Relaxed structures: Lu2BiO2

In Lu2BiO2, every Bi atom was replaced by Sc, As or Sb. Each began in the structure of Lu2BiO2, and the atoms and the lattice relaxed within its symmetry.

Lu2BiO2 (I4/mmm), relaxed in PBEsol (our DFT code):
{"group": "I4/mmm", "cell": {"a": 3.766, "c": 13.11}, "sites": [["Bi", "2a", 0, 0, 0], ["Lu", "4e", 0, 0, 0.332], ["O", "4d", 0, 0.5, 0.25]]}

Lu2BiO2 (I4/mmm), relaxed in SOGGA (VASP):
{"group": "I4/mmm", "cell": {"a": 3.763, "c": 13.062}, "sites": [["Bi", "2a", 0, 0, 0], ["Lu", "4e", 0, 0, 0.3327], ["O", "4d", 0, 0.5, 0.25]]}

Lu2BiO2 (I4/mmm), relaxed in HSEsol (our DFT code):
{"group": "I4/mmm", "cell": {"a": 3.765, "c": 13.14}, "sites": [["Bi", "2a", 0, 0, 0], ["Lu", "4e", 0, 0, 0.3314], ["O", "4d", 0, 0.5, 0.25]]}

Lu2BiO2 (I4/mmm), relaxed in HSE06 (our DFT code):
{"group": "I4/mmm", "cell": {"a": 3.801, "c": 13.301}, "sites": [["Bi", "2a", 0, 0, 0], ["Lu", "4e", 0, 0, 0.3307], ["O", "4d", 0, 0.5, 0.25]]}

Lu2ScO2 (I4/mmm), relaxed in PBEsol (our DFT code):
{"group": "I4/mmm", "cell": {"a": 3.714, "c": 15.32}, "sites": [["Lu", "4e", 0, 0, 0.3213], ["O", "4d", 0, 0.5, 0.25], ["Sc", "2a", 0, 0, 0]]}

Lu2ScO2 (I4/mmm), relaxed in SOGGA (VASP):
{"group": "I4/mmm", "cell": {"a": 3.712, "c": 15.316}, "sites": [["Lu", "4e", 0, 0, 0.3216], ["O", "4d", 0, 0.5, 0.25], ["Sc", "2a", 0, 0, 0]]}

Lu2ScO2 (I4/mmm), relaxed in HSEsol (our DFT code):
{"group": "I4/mmm", "cell": {"a": 3.714, "c": 15.544}, "sites": [["Lu", "4e", 0, 0, 0.3199], ["O", "4d", 0, 0.5, 0.25], ["Sc", "2a", 0, 0, 0]]}

Lu2ScO2 (I4/mmm), relaxed in HSE06 (our DFT code):
{"group": "I4/mmm", "cell": {"a": 3.749, "c": 15.691}, "sites": [["Lu", "4e", 0, 0, 0.3195], ["O", "4d", 0, 0.5, 0.25], ["Sc", "2a", 0, 0, 0]]}

Lu2AsO2 (I4/mmm), relaxed in SOGGA (VASP):
{"group": "I4/mmm", "cell": {"a": 3.662, "c": 12.352}, "sites": [["As", "2a", 0, 0, 0], ["Lu", "4e", 0, 0, 0.3413], ["O", "4d", 0, 0.5, 0.25]]}

Lu2AsO2 (I4/mmm), relaxed in HSEsol (our DFT code):
{"group": "I4/mmm", "cell": {"a": 3.671, "c": 12.442}, "sites": [["As", "2a", 0, 0, 0], ["Lu", "4e", 0, 0, 0.3392], ["O", "4d", 0, 0.5, 0.25]]}

Lu2AsO2 (I4/mmm), relaxed in HSE06 (our DFT code):
{"group": "I4/mmm", "cell": {"a": 3.707, "c": 12.578}, "sites": [["As", "2a", 0, 0, 0], ["Lu", "4e", 0, 0, 0.3385], ["O", "4d", 0, 0.5, 0.25]]}

Lu2SbO2 (I4/mmm), relaxed in PBEsol (our DFT code):
{"group": "I4/mmm", "cell": {"a": 3.735, "c": 12.89}, "sites": [["Lu", "4e", 0, 0, 0.3346], ["O", "4d", 0, 0.5, 0.25], ["Sb", "2a", 0, 0, 0]]}

Lu2SbO2 (I4/mmm), relaxed in SOGGA (VASP):
{"group": "I4/mmm", "cell": {"a": 3.732, "c": 12.845}, "sites": [["Lu", "4e", 0, 0, 0.3353], ["O", "4d", 0, 0.5, 0.25], ["Sb", "2a", 0, 0, 0]]}

Lu2SbO2 (I4/mmm), relaxed in HSEsol (our DFT code):
{"group": "I4/mmm", "cell": {"a": 3.736, "c": 12.945}, "sites": [["Lu", "4e", 0, 0, 0.3336], ["O", "4d", 0, 0.5, 0.25], ["Sb", "2a", 0, 0, 0]]}

Lu2SbO2 (I4/mmm), relaxed in HSE06 (our DFT code):
{"group": "I4/mmm", "cell": {"a": 3.772, "c": 13.094}, "sites": [["Lu", "4e", 0, 0, 0.333], ["O", "4d", 0, 0.5, 0.25], ["Sb", "2a", 0, 0, 0]]}

Lu2ScO2 (I4/mmm), held on the lattice of Lu2BiO2, relaxed in r2SCAN (our DFT code):
{"group": "I4/mmm", "cell": {"a": 3.791, "c": 13.224}, "sites": [["Lu", "4e", 0, 0, 0.3287], ["O", "4d", 0, 0.5, 0.25], ["Sc", "2a", 0, 0, 0]]}

Lu2ScO2 (I4/mmm), held on the lattice of Lu2BiO2, relaxed in PBEsol (our DFT code):
{"group": "I4/mmm", "cell": {"a": 3.766, "c": 13.11}, "sites": [["Lu", "4e", 0, 0, 0.3298], ["O", "4d", 0, 0.5, 0.25], ["Sc", "2a", 0, 0, 0]]}

Lu2ScO2 (I4/mmm), held on the lattice of Lu2BiO2, relaxed in SOGGA (VASP):
{"group": "I4/mmm", "cell": {"a": 3.763, "c": 13.063}, "sites": [["Lu", "4e", 0, 0, 0.3306], ["O", "4d", 0, 0.5, 0.25], ["Sc", "2a", 0, 0, 0]]}

Lu2ScO2 (I4/mmm), held on the lattice of Lu2BiO2, relaxed in HSEsol (our DFT code):
{"group": "I4/mmm", "cell": {"a": 3.765, "c": 13.141}, "sites": [["Lu", "4e", 0, 0, 0.3283], ["O", "4d", 0, 0.5, 0.25], ["Sc", "2a", 0, 0, 0]]}

Lu2ScO2 (I4/mmm), held on the lattice of Lu2BiO2, relaxed in HSE06 (our DFT code):
{"group": "I4/mmm", "cell": {"a": 3.801, "c": 13.301}, "sites": [["Lu", "4e", 0, 0, 0.3275], ["O", "4d", 0, 0.5, 0.25], ["Sc", "2a", 0, 0, 0]]}
